Relaxed structures from a DFT study of an O vacancy near the interface of amorphous ZrO2 on amorphous Al2O3

They can include metastable forms and reference structures, such as a clean host or a free molecule. Learned potentials proposed many of the starting structures, and made any amorphous part.

A periodic cell (Al52O157Zr40), relaxed in r2SCAN:
249
Lattice="11 0 0 0 11 0 0 0 23.5601" pbc="T T T"
O 0.744 4.526 0.092
Zr 0.009 6.561 0.164
O 2.058 0.212 0.306
Zr 0.938 9.54 0.297
Zr 4.722 2.258 0.43
O 3.855 5.447 0.501
O 6.909 7.147 0.541
O 9.648 3.079 0.568
Zr 8.161 1.748 0.789
O 9.831 8.151 0.995
Zr 7.873 8.859 1.024
Zr 4.371 10.006 1.012
O 1.296 7.681 1.446
O 4.282 7.79 1.438
O 8.476 10.892 1.448
O 7.43 4.932 1.61
O 0.939 2.058 1.652
O 6.165 9.771 1.766
O 4.158 1.04 1.914
Zr 5.39 5.778 1.911
O 4.998 3.648 2.017
O 10.159 5.771 2.111
Zr 10.968 3.852 2.212
O 0.443 10.034 2.192
O 6.81 1.574 2.467
O 3.063 9.838 2.585
Zr 1.963 0.619 2.744
Zr 10.58 8.158 2.927
O 1.632 4.379 3.047
O 8.423 8.95 3.095
Zr 2.921 7.885 3.212
Zr 8.301 5.339 3.413
O 3.926 6.121 3.373
O 6.655 6.692 3.374
Zr 7.364 10.796 3.388
Zr 5.139 2.337 3.603
O 9.515 3.595 3.663
O 1.173 7.062 3.952
O 3.258 1.565 4.104
O 8.988 0.707 4.236
O 6.955 3.918 4.227
O 9.418 6.986 4.34
O 0.928 0.768 4.457
O 6.062 9.601 4.473
Zr 2.707 4.92 4.608
O 4.425 3.866 4.731
O 10.957 9.062 4.805
Zr 7.469 7.961 4.876
O 6.45 1.46 5.101
Zr 8.328 2.503 5.082
O 3.417 8.434 5.062
Zr 10.361 10.829 5.544
O 1.741 3.373 5.619
O 7.547 5.993 5.704
O 8.541 9.544 5.729
Zr 0.107 7.169 5.792
Zr 2.319 1.398 5.982
Zr 5.855 4.755 6.008
O 1.686 5.882 6.137
Zr 4.763 9.437 6.141
O 4.157 0.413 6.288
O 10.044 1.97 6.296
O 10.219 5.414 6.451
O 4.197 5.925 6.462
O 6.441 8.284 6.632
O 7.741 3.512 6.739
O 1.297 10.841 6.761
O 4.9 3.241 7.2
Zr 0.71 4.132 7.223
O 1.027 8.048 7.394
Zr 5.757 1.369 7.459
O 7.784 0.774 7.577
Zr 8.467 5.347 7.605
O 9.938 10.446 7.601
Zr 2.884 6.873 7.707
Zr 7.844 9.532 7.658
O 1.605 2.343 7.907
O 8.926 7.53 7.906
O 3.702 8.742 7.942
O 6.411 5.312 7.998
O 5.827 10.311 7.956
Zr 9.515 1.597 8.263
O 10.003 3.739 8.429
Zr 0.748 9.846 8.448
O 1.555 5.426 8.542
O 3.976 0.985 8.876
Zr 5.096 4.191 9.04
O 6.174 2.382 9.246
O 4.104 6.048 9.422
O 0.024 0.756 9.516
Zr 4.31 10.037 9.535
O 8.598 5.579 9.634
O 8.458 9.509 9.642
Zr 2.243 1.768 9.785
O 3.216 3.644 9.79
O 2.192 10.412 9.833
Zr 9.422 7.503 9.967
O 0.071 8.706 10.044
O 8.924 2.168 10.131
O 5.815 8.494 10.143
O 2.296 7.406 10.255
Zr 2.118 5.337 10.507
O 0.821 3.707 10.649
Zr 9.613 4.054 10.631
O 5.779 10.955 10.731
O 5.614 4.054 11.081
O 10.661 6.079 11.102
Zr 4.513 7.261 11.073
Zr 5.633 1.898 11.155
Zr 7.261 9.667 11.247
Zr 10.174 0.832 11.458
O 3.703 1.619 11.458
O 3.692 9.094 11.46
O 8.413 7.877 11.639
Zr 1.572 8.944 11.567
O 1.285 1.422 11.767
O 8.187 0.391 11.98
O 8.262 4.459 12.175
O 3.26 5.923 12.2
O 6.175 6.564 12.231
O 10.176 2.709 12.277
Al 6.539 4.831 12.302
O 10.944 10.093 12.3
Al 0.883 3.158 12.373
Al 2.741 1.214 12.916
Al 10.785 6.282 12.877
O 6.467 2.139 12.984
O 1.155 7.455 13.025
O 0.689 4.778 13.209
Al 7.542 7.362 13.157
O 6.949 9.114 13.221
O 2.12 10.458 13.404
O 2.229 2.895 13.544
Al 8.117 1.359 13.554
O 9.117 6.331 13.707
O 4.258 0.633 13.821
Al 2.765 6.591 13.807
O 9.817 0.733 13.879
O 6.631 4.626 14.067
Al 0.323 10.668 14.058
Al 8.42 4.56 14.151
O 3.571 8.186 14.154
Al 5.618 1.53 14.431
Al 3.588 10.01 14.437
O 8.662 2.83 14.485
O 4.389 5.855 14.671
O 7.031 0.481 14.759
Al 1.537 4.076 14.837
O 6.778 7.298 14.928
Al 6.858 9.714 14.882
O 0.868 1.188 15.072
Al 10.237 2.114 15.1
O 1.954 5.822 15.246
Al 4.92 7.525 15.194
Al 5.408 4.607 15.32
O 10.821 9.629 15.396
O 10.847 3.823 15.493
O 5.188 9.494 15.472
O 5.222 2.807 15.594
O 8.233 9.164 15.846
O 8.438 5.196 15.98
O 3.072 10.795 15.958
Al 8.214 7.287 16.084
Al 2.187 1.327 16.227
O 2.394 3.181 16.168
O 9.988 7.065 16.386
O 9.663 1.213 16.515
Al 9.337 10.411 16.544
Al 10.247 5.168 16.612
Al 0.059 8.442 16.68
O 4.322 7.343 16.857
Al 2.261 6.238 16.985
O 5.859 4.864 17.072
Al 4.347 10.293 17.185
O 1.633 7.909 17.325
Al 5.509 2.395 17.36
O 5.299 0.72 17.494
Al 7.648 4.64 17.521
O 0.713 5.498 17.546
O 7.257 2.827 17.58
O 7.362 7.117 17.668
Al 8.539 1.644 17.769
O 10.359 9.681 17.818
O 8.028 10.971 17.797
O 2.447 1.536 17.94
Al 2.512 3.376 17.963
Al 5.623 7.607 17.994
O 9.577 4.324 18.105
O 3.178 5.165 18.071
O 5.538 9.329 18.209
O 2.965 10.073 18.394
O 4.373 3.143 18.584
Al 4.882 4.958 18.622
Al 2.128 8.653 18.856
Al 6.894 10.233 18.878
O 1.137 3.537 19.132
Al 0.127 5.047 19.22
O 9.195 1.992 19.343
O 7.624 5.082 19.272
O 5.313 6.557 19.343
Al 2.655 0.518 19.448
Al 8.027 6.926 19.431
Al 10.683 10.347 19.434
O 9.765 6.77 19.591
O 7.688 8.822 19.641
O 0.833 0.615 19.759
Al 8.82 3.779 19.773
O 0.678 8.95 19.837
O 3.048 7.922 20.145
O 1.125 6.208 20.2
O 6.729 0.401 20.286
Al 0.931 2.302 20.388
O 5.331 4.402 20.419
O 2.694 2.018 20.493
Al 3.937 3.218 20.593
Al 10.987 7.51 20.569
O 9.447 10.688 20.607
Al 8.327 1.193 20.748
O 3.735 10.674 20.731
O 10.257 4.184 20.752
O 7.842 2.959 21.031
Al 2.695 6.334 21.001
Al 5.759 6.048 21.122
O 7.284 6.958 21.145
Al 7.221 8.701 21.335
Al 3.943 8.934 21.322
Al 5.276 0.29 21.423
O 2.978 4.57 21.352
O 5.045 2.215 21.586
O 5.637 9.371 21.612
Al 6.384 3.428 21.781
O 4.384 6.95 21.875
O 0.423 2.366 22.132
O 10.959 7.965 22.264
Al 9.619 10.47 22.398
O 8.599 0.967 22.52
O 6.406 5.027 22.527
Al 10.317 3.848 22.576
O 8.248 9.295 22.61
O 2.026 6.453 22.731
O 9.367 5.455 22.96
O 3.146 8.931 22.999
Al 2.53 4.647 23.126
O 5.096 0.341 23.21
O 6.636 2.679 23.449
O 2.872 2.898 23.429
Al 1.436 1.831 23.504
Al 7.706 5.655 23.536
Al 3.529 7.158 23.489

A periodic cell (Al52O157Zr40, charge +1, net moment 1 μB), relaxed in r2SCAN:
249
Lattice="11 0 0 0 11 0 0 0 23.5601" pbc="T T T"
O 0.737 4.492 0.124
Al 3.299 7.212 0.072
Zr 0.021 6.544 0.151
O 1.946 0.231 0.364
Zr 4.749 2.264 0.383
Zr 0.988 9.466 0.365
O 9.628 3.074 0.567
O 3.741 5.496 0.578
O 7.062 7.206 0.564
Zr 8.197 1.716 0.794
O 9.035 10.819 0.877
Zr 4.547 9.986 1.041
O 10.065 8.228 1.053
Zr 8.028 8.885 1.06
O 1.643 7.614 1.26
O 4.416 7.823 1.418
O 7.432 4.963 1.615
O 0.963 2.091 1.715
O 6.416 9.939 1.754
O 4.27 1.054 1.904
Zr 5.368 5.822 1.868
O 5.032 3.653 1.978
O 10.209 5.857 2.124
Zr 0.006 3.885 2.225
O 0.66 9.861 2.362
O 6.983 1.486 2.496
O 3.242 9.875 2.582
Zr 2.033 0.604 2.743
O 1.618 4.425 3.109
Zr 10.613 8.075 3.066
O 8.496 9.019 3.11
Zr 2.959 7.935 3.237
Zr 8.266 5.326 3.417
O 3.947 6.16 3.375
O 6.647 6.717 3.376
Zr 5.185 2.362 3.544
O 9.511 3.623 3.631
Zr 7.337 10.754 3.657
O 1.225 7.121 3.914
O 9.089 0.749 4.13
O 3.318 1.544 4.091
O 6.93 3.871 4.201
O 9.357 6.967 4.387
O 0.979 0.754 4.451
O 5.963 9.474 4.459
O 4.413 3.864 4.685
Zr 2.704 5.007 4.655
Zr 7.439 7.914 4.891
O 6.52 1.339 5.047
Zr 8.37 2.493 5.018
O 10.835 8.97 4.992
O 3.383 8.438 5.129
Zr 10.393 10.854 5.507
O 1.825 3.39 5.644
O 8.352 9.772 5.594
O 7.503 5.94 5.681
Zr 2.356 1.399 5.971
Zr 5.812 4.716 5.994
Zr 10.884 7.149 6.074
O 1.583 5.921 6.171
Zr 4.736 9.417 6.193
O 4.163 0.4 6.296
O 10.019 1.948 6.276
O 10.176 5.172 6.293
O 4.134 5.894 6.429
O 7.686 3.438 6.703
O 6.503 8.285 6.675
O 1.292 10.863 6.761
O 4.852 3.234 7.201
Zr 0.725 4.109 7.21
Zr 5.725 1.396 7.514
Zr 8.48 5.234 7.538
O 1.083 8.081 7.463
O 9.334 7.343 7.613
Zr 7.802 9.689 7.589
O 9.907 10.445 7.555
O 7.759 0.804 7.669
Zr 2.844 6.884 7.715
O 1.569 2.312 7.911
O 6.409 5.285 7.968
O 3.738 8.725 7.981
O 5.815 10.327 7.953
Zr 9.537 1.609 8.269
O 9.988 3.725 8.42
Zr 0.738 9.88 8.453
O 1.521 5.428 8.553
O 3.995 1.002 8.887
Zr 5.085 4.217 9.053
O 6.171 2.42 9.257
O 4.091 6.058 9.428
O 10.988 0.73 9.521
O 8.392 9.296 9.502
O 8.596 5.592 9.56
Zr 4.305 10.042 9.571
Zr 2.236 1.783 9.795
O 3.204 3.644 9.783
O 2.188 10.436 9.818
Zr 9.463 7.454 9.916
O 0.054 8.72 10.042
O 8.923 2.17 10.133
O 5.785 8.502 10.171
O 2.276 7.403 10.269
Zr 2.097 5.337 10.516
O 0.812 3.692 10.637
Zr 9.594 4.053 10.63
O 5.826 10.961 10.7
O 5.58 4.056 11.092
O 10.658 6.065 11.088
Zr 4.487 7.264 11.09
Zr 5.618 1.897 11.156
Zr 7.284 9.623 11.206
Zr 10.176 0.844 11.483
O 3.695 1.593 11.456
O 3.669 9.113 11.458
O 8.463 7.848 11.603
Zr 1.552 8.947 11.581
O 1.282 1.427 11.765
O 8.203 0.35 11.95
O 8.242 4.463 12.143
O 3.252 5.913 12.198
O 6.18 6.568 12.214
O 10.171 2.732 12.278
Al 6.521 4.834 12.301
O 10.938 10.094 12.306
Al 0.882 3.165 12.374
Al 2.733 1.21 12.925
Al 10.78 6.279 12.87
O 6.468 2.118 12.972
O 1.139 7.457 13.015
Al 7.564 7.348 13.132
O 0.707 4.789 13.192
O 6.977 9.101 13.176
O 2.108 10.457 13.408
Al 8.109 1.338 13.542
O 2.224 2.892 13.545
O 9.118 6.311 13.69
O 4.252 0.627 13.818
Al 2.758 6.581 13.807
O 9.822 0.742 13.853
O 6.627 4.623 14.061
O 3.56 8.178 14.13
Al 0.317 10.664 14.076
Al 8.414 4.554 14.156
Al 5.616 1.515 14.431
Al 3.583 10.002 14.435
O 8.649 2.821 14.468
O 7.027 0.455 14.735
O 4.39 5.854 14.651
Al 1.538 4.078 14.844
O 6.78 7.313 14.906
Al 6.855 9.683 14.854
O 0.857 1.189 15.079
Al 10.228 2.118 15.092
O 1.958 5.823 15.248
Al 4.911 7.525 15.179
Al 5.395 4.602 15.31
O 5.18 9.476 15.441
O 10.809 9.635 15.421
O 10.836 3.832 15.476
O 5.214 2.805 15.579
O 8.226 9.166 15.842
O 8.435 5.196 15.975
O 3.058 10.789 15.955
Al 8.196 7.303 16.095
Al 2.176 1.324 16.239
O 2.389 3.177 16.172
O 9.969 7.074 16.406
O 9.637 1.206 16.492
Al 10.251 5.182 16.612
Al 9.326 10.406 16.557
Al 0.044 8.45 16.715
O 4.281 7.329 16.839
Al 2.29 6.259 16.987
O 5.838 4.867 17.063
Al 4.315 10.306 17.194
O 1.62 7.918 17.348
Al 5.497 2.398 17.351
O 5.292 0.721 17.462
O 7.248 2.833 17.544
Al 7.624 4.641 17.492
O 0.731 5.501 17.531
Al 8.513 1.639 17.74
O 7.318 7.134 17.66
O 8.012 10.966 17.8
O 2.454 1.54 17.95
O 10.338 9.695 17.853
Al 2.515 3.381 17.966
Al 5.575 7.603 17.992
O 9.606 4.345 18.113
O 3.184 5.158 18.076
O 5.501 9.326 18.19
O 2.941 10.085 18.404
O 4.389 3.141 18.608
Al 4.888 4.958 18.638
Al 2.102 8.669 18.88
Al 6.861 10.221 18.86
O 1.153 3.538 19.143
Al 0.148 5.04 19.202
O 7.612 5.091 19.226
O 9.167 2.002 19.308
O 5.269 6.569 19.358
Al 7.985 6.922 19.429
Al 2.634 0.521 19.467
Al 10.647 10.366 19.489
O 9.717 6.802 19.647
Al 8.823 3.804 19.744
O 7.641 8.819 19.651
O 0.813 0.634 19.774
O 0.657 8.972 19.866
O 6.68 0.406 20.241
O 1.102 6.226 20.181
O 3.026 7.934 20.161
Al 0.926 2.314 20.41
O 2.692 2.018 20.516
O 5.332 4.424 20.451
Al 3.942 3.216 20.592
Al 10.968 7.53 20.591
Al 8.264 1.235 20.681
O 9.446 10.735 20.706
O 10.269 4.149 20.755
O 3.713 10.662 20.751
O 7.803 3.019 20.972
Al 2.677 6.337 20.994
O 7.228 6.922 21.147
Al 5.671 6.076 21.178
O 2.981 4.566 21.348
Al 7.177 8.661 21.338
Al 5.261 0.278 21.408
Al 3.912 8.914 21.376
O 5.053 2.23 21.61
O 5.615 9.365 21.65
Al 6.386 3.465 21.8
O 4.301 6.98 21.945
O 0.409 2.336 22.168
O 10.995 8.018 22.301
O 8.4 1.061 22.435
Al 9.353 10.574 22.532
Al 10.309 3.828 22.575
O 6.336 5.056 22.608
O 8.254 9.194 22.58
O 1.948 6.396 22.668
O 9.383 5.458 22.957
Al 2.522 4.649 23.116
O 3.091 8.984 23.052
O 5.098 0.337 23.196
O 2.88 2.906 23.44
O 6.67 2.705 23.476
Al 7.715 5.671 23.532
Al 1.433 1.878 23.555

A periodic cell (Al52O157Zr40, charge +2), relaxed in r2SCAN:
249
Lattice="11 0 0 0 11 0 0 0 23.5601" pbc="T T T"
Al 3.381 7.148 0.027
O 0.765 4.431 0.092
Zr 0.09 6.514 0.206
Zr 4.708 2.3 0.448
Zr 1.169 9.433 0.446
O 9.617 3.035 0.469
O 3.807 5.401 0.516
O 7.277 7.237 0.567
O 9.352 10.844 0.637
Zr 8.2 1.7 0.751
Zr 4.734 9.938 0.914
Zr 8.216 8.892 1.019
O 10.227 8.234 1.095
O 1.81 7.529 1.225
O 4.557 7.769 1.345
O 7.466 4.937 1.58
O 6.632 10.054 1.612
Zr 5.396 5.789 1.911
O 4.428 1.032 1.973
O 1.024 1.932 1.962
O 5.046 3.658 2.013
O 3.069 9.88 2.015
O 10.237 5.826 2.094
Zr 0.123 3.703 2.155
O 7.164 1.521 2.518
O 0.726 9.812 2.475
Zr 2.108 0.626 2.885
O 1.661 4.441 3.045
Zr 2.97 7.981 3.096
Zr 10.67 8.074 3.141
O 8.582 9.038 3.081
Zr 8.376 5.301 3.342
O 3.961 6.221 3.357
O 6.703 6.667 3.369
Zr 5.257 2.388 3.604
O 9.575 3.586 3.581
Zr 7.418 10.751 3.669
O 1.327 7.096 3.868
O 9.166 0.732 4.186
O 3.406 1.581 4.166
O 6.99 3.881 4.205
O 9.385 6.954 4.403
O 6.022 9.466 4.383
O 1.081 0.72 4.592
Zr 2.673 5.064 4.618
O 4.438 3.944 4.654
O 3.372 8.825 4.844
Zr 7.457 7.89 4.878
O 6.577 1.334 5.041
Zr 8.431 2.505 5.01
O 10.882 8.939 5.065
O 1.858 3.416 5.638
O 8.387 9.739 5.593
Zr 10.455 10.847 5.56
O 7.499 5.962 5.743
Zr 5.801 4.768 5.997
Zr 2.421 1.432 6.072
Zr 4.737 9.438 6.149
O 1.56 5.936 6.185
Zr 10.839 7.144 6.165
O 4.235 0.418 6.299
O 10.071 1.971 6.306
O 10.146 5.159 6.309
O 4.129 5.997 6.389
O 6.491 8.306 6.636
O 7.691 3.414 6.713
O 1.357 10.885 6.874
O 4.846 3.234 7.185
Zr 0.716 4.103 7.19
Zr 5.77 1.403 7.498
O 1.08 8.069 7.518
Zr 8.455 5.196 7.563
Zr 7.808 9.681 7.583
O 9.927 10.439 7.572
O 7.789 0.794 7.66
O 9.331 7.34 7.655
Zr 2.829 6.872 7.766
O 1.592 2.347 7.924
O 3.731 8.736 7.907
O 5.834 10.333 7.949
O 6.385 5.268 7.99
Zr 9.549 1.613 8.286
O 9.986 3.719 8.445
Zr 0.744 9.871 8.495
O 1.499 5.404 8.563
O 3.969 0.986 8.861
Zr 5.07 4.181 9.063
O 6.166 2.395 9.263
O 4.088 6.033 9.419
O 0.007 0.741 9.54
O 8.396 9.296 9.502
Zr 4.31 10.03 9.545
O 8.585 5.578 9.584
Zr 2.243 1.768 9.805
O 3.191 3.64 9.808
Zr 9.462 7.444 9.93
O 2.198 10.416 9.859
O 5.788 8.489 10.148
O 0.049 8.713 10.092
O 8.926 2.16 10.156
O 2.292 7.402 10.232
Zr 2.084 5.327 10.52
Zr 9.592 4.048 10.647
O 0.796 3.69 10.654
O 5.817 10.948 10.688
O 5.582 4.032 11.101
O 10.654 6.057 11.098
Zr 4.497 7.25 11.079
Zr 5.641 1.878 11.177
Zr 7.281 9.62 11.197
Zr 10.183 0.841 11.497
O 3.712 1.59 11.452
O 3.686 9.089 11.46
O 8.451 7.845 11.603
Zr 1.567 8.946 11.589
O 1.294 1.426 11.78
O 8.204 0.345 11.965
O 8.234 4.45 12.177
O 3.246 5.922 12.194
O 6.175 6.552 12.225
O 10.177 2.719 12.313
Al 6.508 4.816 12.32
O 10.957 10.103 12.327
Al 0.889 3.161 12.382
Al 2.75 1.214 12.926
Al 10.773 6.279 12.877
O 6.483 2.116 12.996
O 1.137 7.453 13.018
Al 7.559 7.345 13.124
O 0.709 4.79 13.199
O 6.975 9.1 13.172
O 2.129 10.457 13.427
O 2.246 2.906 13.544
Al 8.117 1.329 13.561
O 9.11 6.315 13.697
O 4.278 0.627 13.804
Al 2.743 6.587 13.796
O 9.819 0.73 13.89
O 6.604 4.59 14.084
O 3.558 8.174 14.135
Al 0.334 10.669 14.083
Al 8.397 4.544 14.159
Al 5.633 1.506 14.444
Al 3.608 10.007 14.437
O 8.648 2.814 14.503
O 4.387 5.824 14.658
O 7.034 0.446 14.761
Al 1.541 4.1 14.831
Al 6.849 9.671 14.849
O 6.773 7.328 14.905
O 0.884 1.204 15.065
Al 10.249 2.132 15.08
O 1.955 5.84 15.247
Al 4.901 7.504 15.167
Al 5.375 4.561 15.335
O 5.176 9.467 15.447
O 10.819 9.656 15.44
O 10.842 3.847 15.482
O 5.246 2.74 15.666
O 8.211 9.198 15.875
O 8.415 5.206 15.97
O 3.12 10.857 15.957
Al 8.186 7.327 16.082
Al 2.193 1.358 16.231
O 2.396 3.197 16.161
O 9.954 7.081 16.39
O 9.731 1.245 16.53
Al 10.246 5.207 16.59
Al 9.338 10.436 16.56
Al 0.038 8.443 16.708
O 4.232 7.286 16.822
Al 2.326 6.289 16.975
O 5.818 4.835 17.092
Al 4.286 10.318 17.228
Al 5.545 2.359 17.442
O 1.613 7.932 17.357
Al 7.608 4.709 17.503
O 0.728 5.539 17.517
O 5.406 0.65 17.626
O 7.292 7.151 17.64
O 7.292 2.861 17.692
Al 8.635 1.732 17.769
O 8.087 0.074 17.853
Al 2.49 3.406 17.944
O 10.294 9.643 17.853
O 2.501 1.576 17.956
Al 5.532 7.577 17.974
O 9.568 4.399 18.104
O 3.165 5.14 18.084
O 5.436 9.288 18.178
O 2.875 10.117 18.386
O 4.367 3.109 18.662
Al 4.864 4.939 18.666
Al 6.742 10.361 18.725
Al 2.086 8.681 18.891
O 1.086 3.516 19.064
Al 0.173 5.102 19.18
O 7.589 5.206 19.234
O 5.219 6.558 19.34
O 9.379 2.088 19.371
Al 7.992 7.061 19.399
Al 2.552 0.549 19.458
Al 10.606 10.328 19.451
O 0.722 0.667 19.599
O 7.593 8.957 19.584
O 9.712 6.938 19.697
Al 8.763 3.971 19.75
O 0.665 9.015 19.906
Al 0.191 2.339 20.026
O 6.638 0.466 20.172
O 1.104 6.267 20.183
O 3.033 7.948 20.155
O 5.329 4.422 20.46
Al 3.914 3.18 20.584
Al 8.19 1.272 20.653
O 2.619 1.923 20.708
O 10.247 4.247 20.673
Al 10.997 7.579 20.67
O 3.724 10.661 20.687
O 9.482 10.853 20.714
O 7.797 3.033 20.912
Al 2.703 6.331 20.975
Al 5.716 6.083 21.136
O 7.199 7.026 21.07
O 2.96 4.541 21.287
Al 7.159 8.747 21.274
Al 5.243 0.334 21.374
Al 3.925 8.935 21.356
O 5.074 2.233 21.567
O 5.622 9.437 21.734
O 0.228 2.341 21.849
Al 6.382 3.475 21.801
O 4.335 6.958 21.911
Al 1.807 1.663 22.322
O 8.055 0.957 22.392
O 0.128 8.115 22.386
Al 9.202 10.635 22.441
Al 10.366 3.829 22.533
O 6.467 5.092 22.539
O 8.326 9.147 22.495
O 1.982 6.346 22.65
O 9.469 5.475 22.917
O 3.17 8.953 23.028
O 1.457 0.148 23.126
O 4.884 0.393 23.142
Al 2.53 4.585 23.076
O 2.841 2.787 23.296
O 6.627 2.723 23.495
Al 7.806 5.671 23.529

A periodic cell (Al52O157Zr40), relaxed in r2SCAN:
249
Lattice="11 0 0 0 11 0 0 0 23.5601" pbc="T T T"
O 0.766 4.494 0.059
Zr 0.034 6.54 0.2
Zr 0.908 9.6 0.223
Zr 4.702 2.278 0.457
O 3.905 5.399 0.454
O 6.928 7.118 0.52
O 9.653 3.066 0.552
Zr 8.143 1.775 0.779
O 9.805 8.118 0.99
Zr 7.876 8.838 1
Zr 4.395 9.99 0.966
O 1.291 7.704 1.446
O 4.319 7.747 1.411
O 8.46 10.906 1.408
O 7.442 4.894 1.574
O 6.17 9.748 1.753
O 4.11 1.022 1.884
O 0.949 2.018 1.871
Zr 5.42 5.78 1.915
O 4.995 3.643 2.026
O 10.159 5.744 2.076
O 0.429 10.082 2.12
Zr 0.047 3.748 2.172
O 3.016 9.812 2.436
O 6.795 1.579 2.454
Zr 1.96 0.65 2.772
Zr 10.61 8.207 2.898
O 1.674 4.46 2.995
O 8.444 8.976 3.08
Zr 2.932 7.889 3.158
Zr 8.383 5.334 3.342
O 6.717 6.687 3.345
O 3.962 6.138 3.369
Zr 7.383 10.799 3.351
Zr 5.151 2.348 3.632
O 9.549 3.58 3.643
O 1.195 7.083 3.938
O 3.3 1.579 4.133
O 7 3.942 4.22
O 8.98 0.696 4.269
O 9.45 6.998 4.312
O 0.978 0.738 4.526
O 6.114 9.631 4.476
Zr 2.715 4.93 4.575
O 4.456 3.902 4.727
O 10.997 9.091 4.778
Zr 7.505 7.96 4.861
O 3.448 8.506 4.982
O 6.452 1.509 5.129
Zr 8.354 2.528 5.076
O 1.754 3.379 5.6
Zr 10.382 10.833 5.562
O 7.562 6.024 5.734
Zr 0.13 7.181 5.756
O 8.608 9.486 5.756
Zr 2.347 1.406 6.007
Zr 5.886 4.774 6.003
O 1.704 5.888 6.121
Zr 4.782 9.438 6.128
O 4.187 0.41 6.297
O 10.075 1.993 6.303
O 10.231 5.443 6.456
O 4.227 5.96 6.468
O 6.457 8.3 6.618
O 7.763 3.529 6.739
O 1.333 10.853 6.817
O 4.913 3.245 7.194
Zr 0.714 4.138 7.197
Zr 5.785 1.371 7.435
O 1.032 8.049 7.383
O 7.808 0.777 7.558
Zr 8.479 5.359 7.613
O 9.957 10.456 7.616
Zr 2.896 6.867 7.703
Zr 7.861 9.524 7.662
O 1.621 2.367 7.909
O 8.912 7.534 7.948
O 3.711 8.743 7.927
O 6.423 5.308 8.011
O 5.847 10.318 7.97
Zr 9.531 1.608 8.261
O 10.016 3.749 8.437
O 1.562 5.422 8.533
Zr 0.76 9.832 8.453
O 3.968 0.979 8.879
Zr 5.107 4.182 9.032
O 6.177 2.37 9.245
O 4.107 6.039 9.422
O 0.043 0.77 9.523
Zr 4.318 10.034 9.525
O 8.598 5.572 9.653
O 8.47 9.525 9.656
Zr 2.248 1.76 9.782
O 3.222 3.638 9.794
O 2.198 10.396 9.85
Zr 9.424 7.501 9.982
O 8.933 2.168 10.134
O 5.821 8.487 10.147
O 0.076 8.699 10.063
O 2.307 7.402 10.257
Zr 2.13 5.325 10.491
Zr 9.613 4.055 10.636
O 0.821 3.711 10.662
O 5.773 10.949 10.743
O 5.615 4.045 11.084
O 10.652 6.074 11.117
Zr 4.513 7.257 11.07
Zr 5.633 1.895 11.153
Zr 7.263 9.67 11.247
Zr 10.184 0.829 11.453
O 3.705 1.622 11.465
O 3.699 9.086 11.471
O 8.403 7.875 11.645
Zr 1.581 8.94 11.566
O 1.289 1.419 11.78
O 8.199 0.389 11.991
O 8.252 4.45 12.2
O 3.254 5.918 12.201
O 6.166 6.551 12.248
O 10.178 2.698 12.294
Al 6.525 4.818 12.317
O 10.954 10.098 12.311
Al 0.885 3.156 12.379
Al 2.746 1.212 12.922
Al 10.776 6.278 12.885
O 6.471 2.127 12.992
O 1.147 7.45 13.035
O 0.675 4.772 13.229
Al 7.534 7.359 13.152
O 6.951 9.113 13.226
O 2.127 10.456 13.433
Al 8.123 1.349 13.562
O 2.235 2.9 13.551
O 9.102 6.331 13.719
O 4.268 0.627 13.82
Al 2.742 6.59 13.797
O 9.811 0.72 13.916
O 6.606 4.588 14.087
Al 0.327 10.666 14.063
Al 8.401 4.546 14.152
O 3.563 8.174 14.165
Al 5.628 1.516 14.434
O 8.659 2.82 14.507
Al 3.602 10.009 14.453
O 4.383 5.817 14.682
O 7.034 0.47 14.778
Al 1.532 4.082 14.835
O 6.764 7.3 14.927
Al 6.845 9.702 14.884
O 0.881 1.189 15.076
Al 10.247 2.114 15.098
O 1.95 5.824 15.249
Al 4.905 7.496 15.187
Al 5.385 4.556 15.342
O 10.816 9.636 15.408
O 10.847 3.821 15.51
O 5.178 9.485 15.483
O 5.249 2.738 15.669
O 8.209 9.181 15.883
O 8.414 5.187 15.98
O 3.121 10.849 15.98
Al 8.197 7.294 16.071
Al 2.184 1.342 16.246
O 2.395 3.181 16.169
O 9.966 7.059 16.37
O 9.732 1.236 16.553
Al 10.233 5.175 16.599
Al 9.335 10.429 16.553
Al 0.042 8.427 16.671
O 4.273 7.294 16.845
Al 2.285 6.259 16.976
O 5.826 4.799 17.106
Al 4.317 10.314 17.24
O 1.62 7.919 17.326
Al 5.548 2.366 17.451
Al 7.621 4.688 17.535
O 0.703 5.521 17.532
O 7.325 7.094 17.64
O 5.391 0.665 17.668
O 7.303 2.837 17.72
O 8.084 0.056 17.849
Al 8.655 1.71 17.82
O 10.315 9.627 17.816
O 2.451 1.555 17.975
Al 2.478 3.391 17.953
Al 5.582 7.581 17.978
O 9.542 4.345 18.105
O 3.15 5.144 18.077
O 5.481 9.293 18.196
O 2.903 10.1 18.406
O 4.319 3.101 18.639
Al 4.842 4.934 18.655
Al 6.797 10.332 18.787
Al 2.097 8.66 18.863
O 1.076 3.511 19.075
Al 0.128 5.087 19.199
O 7.594 5.159 19.285
O 5.274 6.543 19.325
O 9.434 2.041 19.412
Al 8.019 7.013 19.403
Al 10.614 10.285 19.424
Al 2.549 0.537 19.484
O 9.755 6.808 19.582
O 7.646 8.892 19.556
O 0.728 0.614 19.654
Al 8.76 3.885 19.778
O 0.659 8.95 19.863
Al 0.263 2.314 20.095
O 3.034 7.924 20.134
O 1.117 6.215 20.199
O 6.714 0.406 20.275
O 5.287 4.398 20.419
Al 3.861 3.186 20.594
Al 10.976 7.505 20.601
O 9.404 10.692 20.601
Al 8.299 1.178 20.749
O 2.556 1.941 20.724
O 10.236 4.198 20.703
O 3.692 10.683 20.723
O 7.759 2.919 20.877
Al 2.698 6.334 20.995
Al 5.789 6.054 21.085
O 7.267 7.039 21.09
O 2.935 4.565 21.306
Al 7.204 8.779 21.265
Al 3.931 8.936 21.306
Al 5.254 0.298 21.407
O 5.02 2.193 21.52
O 5.612 9.402 21.579
Al 6.348 3.414 21.73
O 4.398 6.928 21.838
O 0.272 2.328 21.921
O 10.98 7.952 22.287
Al 1.854 1.687 22.423
O 6.504 5.024 22.432
Al 9.582 10.49 22.409
O 8.572 1.001 22.5
Al 10.359 3.817 22.585
O 8.205 9.319 22.586
O 2.051 6.439 22.735
O 9.402 5.435 22.924
O 3.191 8.902 22.983
Al 2.538 4.631 23.104
O 5.089 0.367 23.192
O 2.886 2.866 23.298
O 1.958 0.247 23.415
O 6.609 2.681 23.399
Al 7.745 5.632 23.516
Al 3.574 7.129 23.46
